Relaxed structures: P-31m CaSb2O6(10-11) on R-3m KTbS2(0001)

3 cells of CaSb2O6(10-11) on 8 of KTbS2(0001), with [01-1-1] along [1-540]; the film is strained by +3.6% and +2.5% in the plane and −2.3% along its normal. The learned potential PET-MAD placed the film on the substrate, for up to three pairs of terminations. DFT then relaxed up to 6 Å on each side of the interface, with the rest of the substrate held and the rest of the film rigid, and the same atoms of each slab alone.

The interface (18 Ca, 24 K, 108 O, 48 S, 36 Sb and 24 Tb atoms), relaxed in r2SCAN+rVV10:
258
Lattice="-10.0956 3.4972 0 -2.0191 -10.4917 0 0 0 56" pbc="T T F"
K -8.104 -7.011 7.151
K -10.123 -3.514 7.151
K -2.046 -3.514 7.151
K -4.066 -0.017 7.151
S -6.068 -8.165 8.985
S -2.013 -8.155 9.024
S -8.087 -4.668 8.985
S -4.032 -4.658 9.024
S -10.106 -1.171 8.985
S -6.051 -1.161 9.024
S -2.03 -1.171 8.985
S -8.07 2.337 9.024
Tb -4.023 -9.319 10.457
Tb -10.118 -5.841 10.506
Tb -6.042 -5.822 10.457
Tb -2.042 -5.841 10.506
Tb -8.061 -2.325 10.457
Tb -4.061 -2.344 10.506
Tb -10.08 1.172 10.457
Tb -6.08 1.154 10.506
S -8.061 -6.984 11.966
S -4.055 -7.003 11.968
S -10.08 -3.486 11.966
S -6.074 -3.506 11.968
S -2.004 -3.486 11.966
S -8.094 -0.008 11.968
S -4.023 0.011 11.966
S -0.017 -0.008 11.968
K -6.057 -8.16 14.096
K -2.019 -8.16 14.096
K -8.076 -4.663 14.096
K -4.038 -4.663 14.096
K -10.096 -1.166 14.096
K -6.057 -1.166 14.096
K -2.019 -1.166 14.096
K -8.076 2.331 14.096
S -4.038 -9.326 16.245
S -10.096 -5.829 16.245
S -6.057 -5.829 16.245
S -2.019 -5.829 16.245
S -8.076 -2.332 16.245
S -4.038 -2.332 16.245
S -10.096 1.166 16.245
S -6.057 1.166 16.245
Tb -8.076 -6.995 17.734
Tb -4.038 -6.995 17.734
Tb -10.096 -3.497 17.734
Tb -6.057 -3.497 17.734
Tb -2.019 -3.497 17.734
Tb -8.076 0 17.734
Tb -4.038 0 17.734
Tb 0 0 17.734
S -6.057 -8.16 19.224
S -2.019 -8.16 19.224
S -8.076 -4.663 19.224
S -4.038 -4.663 19.224
S -10.096 -1.166 19.224
S -6.057 -1.166 19.224
S -2.019 -1.166 19.224
S -8.076 2.331 19.224
K -4.038 -9.326 21.372
K -10.096 -5.829 21.372
K -6.057 -5.829 21.372
K -2.019 -5.829 21.372
K -8.076 -2.332 21.372
K -4.038 -2.332 21.372
K -10.096 1.166 21.372
K -6.057 1.166 21.372
S -12.091 -6.952 23.52
S -8.086 -6.986 23.527
S -4.008 -7.016 23.519
S -10.115 -3.522 23.548
S -6.075 -3.518 23.486
S -2.026 -3.508 23.47
S -8.088 0.026 23.482
S -4.049 0.01 23.465
Tb -2.006 -1.15 24.948
Tb -6.037 -8.162 24.993
Tb -8.068 -4.657 25.05
Tb -4.052 -4.683 24.997
Tb -10.092 -1.151 24.997
Tb -6.099 -1.181 24.959
Tb -2.035 -8.17 25.115
Tb -8.098 2.337 25.052
S -4.056 -2.328 26.365
S -6.058 1.136 26.434
S -10.12 1.171 26.432
S -4.081 -9.371 26.505
S -6.036 -5.834 26.479
S -2.024 -5.772 26.497
S -8.082 -2.306 26.469
S -10.065 -5.838 26.573
K -4.203 -0.165 28.338
K -2.113 -3.26 28.374
K -7.848 -7.197 28.487
K -10.144 -3.429 28.523
O -2.483 -6.763 30.069
O -5.195 -2.088 30.062
O -7.879 2.559 30.07
O -5.418 -7.366 30.331
O -8.113 -2.715 30.385
O -0.669 -1.576 30.353
Sb -11.608 -7.143 30.741
Sb -4.205 -5.97 30.725
O -10.598 -5.308 30.827
O -3.184 -4.14 30.819
Sb -6.908 -1.312 30.762
O -5.884 0.52 30.807
Ca -7.993 -4.795 31.391
Ca -10.649 -0.16 31.421
Ca -3.266 1.072 31.401
O -2.923 -9.374 31.488
O -5.609 -4.692 31.474
O -8.298 -0.039 31.513
Sb -1.889 -7.652 31.719
Sb -4.563 -2.978 31.705
Sb -7.258 1.681 31.714
O -8.05 -7.248 32.12
O -10.757 -2.588 32.13
O -3.348 -1.411 32.123
O -3.532 -6.678 32.448
O -6.197 -2.007 32.465
O -8.89 2.661 32.459
O -5.906 -8.688 33.406
O -8.604 -4.034 33.402
O -1.195 -2.864 33.404
O -11.436 -4.62 33.592
O -4.016 -3.454 33.579
O -6.707 1.21 33.584
Sb -7.561 -7.704 33.995
Sb -10.259 -3.047 33.996
Sb -2.851 -1.877 33.99
O -6.575 -5.973 34.237
O -9.272 -1.313 34.234
O -1.864 -0.146 34.239
Ca -11.472 -6.887 34.528
Ca -4.069 -5.718 34.523
Ca -6.756 -1.055 34.531
O -9.011 -6.597 34.839
O -1.611 -5.432 34.842
O -4.3 -0.768 34.84
Sb -8.021 -4.873 35.104
Sb -10.716 -0.211 35.106
Sb -3.31 0.955 35.106
O -4.083 -8 35.437
O -6.775 -3.337 35.437
O -9.467 1.326 35.437
O -6.964 -8.528 35.721
O -9.656 -3.866 35.721
O -2.253 -2.7 35.721
O -1.871 -9.473 36.659
O -4.563 -4.81 36.659
O -7.255 -0.147 36.659
O -7.445 -5.34 36.942
O -10.137 -0.677 36.942
O -2.734 0.489 36.942
Sb -3.497 -8.464 37.289
Sb -6.19 -3.801 37.289
Sb -8.882 0.862 37.289
O -2.494 -6.737 37.525
O -5.186 -2.074 37.525
O -7.878 2.589 37.525
Ca -7.421 -7.625 37.831
Ca -10.113 -2.962 37.831
Ca -2.709 -1.796 37.831
O -4.938 -7.344 38.138
O -7.63 -2.681 38.138
O -10.322 1.981 38.138
Sb -11.338 -6.785 38.375
Sb -3.934 -5.619 38.375
Sb -6.627 -0.956 38.375
O -10.083 -5.247 38.72
O -2.679 -4.081 38.72
O -5.371 0.582 38.72
O -2.868 -9.272 39.004
O -5.56 -4.609 39.004
O -8.253 0.054 39.004
O -7.871 -6.72 39.942
O -10.563 -2.057 39.942
O -3.16 -0.891 39.942
O -10.753 -7.25 40.226
O -3.349 -6.084 40.226
O -6.041 -1.421 40.226
Sb -9.497 -5.711 40.572
Sb -2.094 -4.545 40.572
Sb -4.786 0.118 40.572
O -5.802 -8.647 40.808
O -8.494 -3.984 40.808
O -1.09 -2.818 40.808
Ca -3.325 -8.369 41.114
Ca -6.017 -3.706 41.114
Ca -8.709 0.957 41.114
O -10.938 -4.591 41.421
O -3.534 -3.425 41.421
O -6.227 1.238 41.421
Sb -7.242 -7.529 41.658
Sb -9.934 -2.866 41.658
Sb -2.531 -1.7 41.658
O -5.987 -5.991 42.004
O -8.679 -1.328 42.004
O -1.276 -0.162 42.004
O -8.868 -6.519 42.287
O -1.465 -5.353 42.287
O -4.157 -0.69 42.287
O -3.775 -7.463 43.225
O -6.467 -2.8 43.225
O -9.159 1.862 43.225
O -6.657 -7.994 43.509
O -9.349 -3.331 43.509
O -1.945 -2.165 43.509
Sb -5.401 -6.455 43.855
Sb -8.094 -1.792 43.855
Sb -0.69 -0.626 43.855
O -11.817 -5.892 44.101
O -4.413 -4.726 44.101
O -7.105 -0.063 44.101
Ca -9.364 -5.626 44.368
Ca -1.96 -4.46 44.368
Ca -4.653 0.203 44.368
O -6.861 -5.34 44.696
O -9.553 -0.677 44.696
O -2.149 0.488 44.696
Sb -3.17 -8.283 44.959
Sb -5.862 -3.62 44.959
Sb -8.555 1.043 44.959
O -9.385 -7.876 45.354
O -1.982 -6.71 45.354
O -4.674 -2.047 45.354
O -4.807 -7.272 45.576
O -7.499 -2.609 45.576
O -10.191 2.054 45.576
O -9.888 -4.67 46.395
O -2.484 -3.504 46.395
O -5.176 1.159 46.395
O -2.641 -8.753 46.82
O -5.333 -4.09 46.82
O -8.025 0.573 46.82
Sb -1.402 -7.207 47.214
Sb -4.094 -2.544 47.214
Sb -6.786 2.119 47.214
O -7.729 -6.663 47.457
O -10.422 -2 47.457
O -3.018 -0.834 47.457
Ca -5.279 -6.551 47.695
Ca -7.971 -1.888 47.695
Ca -0.567 -0.722 47.695
O -10.165 -7.168 48.07
O -2.762 -6.002 48.07
Sb -9.164 -5.389 48.07
Sb -1.76 -4.223 48.07
O -5.454 -1.339 48.07
Sb -4.453 0.44 48.07
O -5.306 -8.689 48.606
O -7.998 -4.026 48.606
O -0.595 -2.86 48.606
O -10.832 -4.603 48.83
O -3.428 -3.437 48.83
O -6.12 1.226 48.83

The strained slab of P-31m CaSb2O6(10-11) alone (18 Ca, 108 O and 36 Sb atoms), relaxed in r2SCAN+rVV10:
162
Lattice="-10.0956 3.4972 0 -2.0191 -10.4917 0 0 0 32" pbc="T T F"
O -2.606 -6.706 6.664
O -5.298 -2.043 6.665
O -7.99 2.62 6.664
O -5.434 -7.274 6.885
O -8.126 -2.611 6.885
O -0.722 -1.445 6.885
Sb -11.672 -7.085 7.418
Sb -4.268 -5.919 7.418
O -10.683 -5.303 7.406
O -3.28 -4.137 7.406
Sb -6.961 -1.256 7.417
O -5.972 0.526 7.406
Ca -8.164 -4.762 7.777
Ca -0.761 -3.596 7.777
Ca -3.453 1.067 7.777
O -3.011 -9.312 8.035
O -5.704 -4.649 8.035
O -8.396 0.014 8.035
Sb -1.945 -7.605 8.273
Sb -4.637 -2.942 8.273
Sb -7.329 1.721 8.273
O -8.099 -7.237 8.66
O -10.792 -2.574 8.66
O -3.389 -1.408 8.66
O -3.555 -6.639 9.089
O -6.247 -1.976 9.089
O -8.94 2.687 9.089
O -5.942 -8.71 9.904
O -8.634 -4.047 9.904
O -1.231 -2.881 9.904
O -11.465 -4.602 10.128
O -4.061 -3.436 10.128
O -6.753 1.226 10.128
Sb -7.578 -7.699 10.521
Sb -10.27 -3.036 10.521
Sb -2.866 -1.87 10.521
O -6.581 -5.978 10.78
O -9.273 -1.315 10.78
O -1.87 -0.15 10.78
Ca -11.48 -6.856 11.114
Ca -4.077 -5.69 11.114
Ca -6.769 -1.027 11.114
O -9.022 -6.588 11.376
O -1.619 -5.423 11.376
O -4.311 -0.76 11.375
Sb -8.034 -4.864 11.619
Sb -10.726 -0.201 11.619
Sb -3.322 0.965 11.619
O -4.101 -7.989 11.965
O -6.793 -3.326 11.965
O -9.485 1.337 11.965
O -6.982 -8.517 12.249
O -9.674 -3.854 12.249
O -2.271 -2.688 12.249
O -1.889 -9.461 13.187
O -4.581 -4.798 13.187
O -7.274 -0.135 13.187
O -7.463 -5.329 13.47
O -10.155 -0.666 13.47
O -2.752 0.5 13.47
Sb -3.516 -8.453 13.817
Sb -6.208 -3.79 13.817
Sb -8.9 0.873 13.817
O -2.512 -6.726 14.053
O -5.204 -2.063 14.053
O -7.897 2.6 14.053
Ca -7.439 -7.614 14.359
Ca -10.131 -2.951 14.359
Ca -2.727 -1.785 14.359
O -4.956 -7.333 14.666
O -7.648 -2.67 14.666
O -10.341 1.993 14.666
Sb -11.356 -6.773 14.903
Sb -3.952 -5.608 14.903
Sb -6.645 -0.945 14.903
O -10.101 -5.235 15.248
O -2.697 -4.069 15.248
O -5.39 0.593 15.248
O -2.887 -9.261 15.532
O -5.579 -4.598 15.532
O -8.271 0.065 15.532
O -7.889 -6.708 16.47
O -10.581 -2.045 16.47
O -3.178 -0.879 16.47
O -10.771 -7.238 16.754
O -3.367 -6.073 16.754
O -6.059 -1.41 16.754
Sb -9.515 -5.699 17.1
Sb -2.112 -4.534 17.1
Sb -4.804 0.129 17.1
O -5.82 -8.636 17.336
O -8.512 -3.973 17.336
O -1.109 -2.807 17.336
Ca -3.343 -8.358 17.642
Ca -6.035 -3.695 17.642
Ca -8.727 0.968 17.642
O -10.956 -4.58 17.949
O -3.553 -3.414 17.949
O -6.245 1.249 17.949
Sb -7.26 -7.517 18.186
Sb -9.952 -2.854 18.186
Sb -2.549 -1.688 18.186
O -6.005 -5.979 18.532
O -8.697 -1.316 18.532
O -1.294 -0.151 18.532
O -8.886 -6.508 18.815
O -1.483 -5.342 18.815
O -4.175 -0.679 18.815
O -3.793 -7.452 19.753
O -6.485 -2.789 19.753
O -9.178 1.874 19.753
O -6.675 -7.982 20.037
O -9.367 -3.319 20.037
O -1.964 -2.154 20.037
Sb -5.42 -6.443 20.383
Sb -8.112 -1.78 20.383
Sb -0.708 -0.615 20.383
O -11.835 -5.881 20.629
O -4.432 -4.715 20.629
O -7.124 -0.052 20.629
Ca -9.382 -5.614 20.896
Ca -1.979 -4.449 20.896
Ca -4.671 0.214 20.896
O -6.879 -5.329 21.224
O -9.571 -0.666 21.224
O -2.167 0.5 21.224
Sb -3.188 -8.272 21.487
Sb -5.881 -3.609 21.487
Sb -8.573 1.054 21.487
O -9.403 -7.865 21.882
O -2 -6.699 21.882
O -4.692 -2.036 21.882
O -4.825 -7.261 22.104
O -7.517 -2.598 22.104
O -10.21 2.065 22.104
O -9.906 -4.658 22.923
O -2.502 -3.492 22.923
O -5.194 1.171 22.923
O -2.659 -8.741 23.348
O -5.351 -4.078 23.348
O -8.044 0.585 23.348
Sb -1.42 -7.196 23.742
Sb -4.112 -2.533 23.742
Sb -6.805 2.13 23.742
O -7.748 -6.652 23.985
O -10.44 -1.989 23.985
O -3.036 -0.823 23.985
Ca -5.297 -6.54 24.223
Ca -7.989 -1.877 24.223
Ca -0.585 -0.711 24.223
O -10.183 -7.157 24.598
O -2.78 -5.991 24.598
Sb -9.182 -5.377 24.598
Sb -1.779 -4.212 24.598
O -5.472 -1.328 24.598
Sb -4.471 0.451 24.598
O -5.324 -8.677 25.134
O -8.017 -4.014 25.134
O -0.613 -2.849 25.134
O -10.85 -4.591 25.358
O -3.446 -3.426 25.358
O -6.139 1.237 25.358
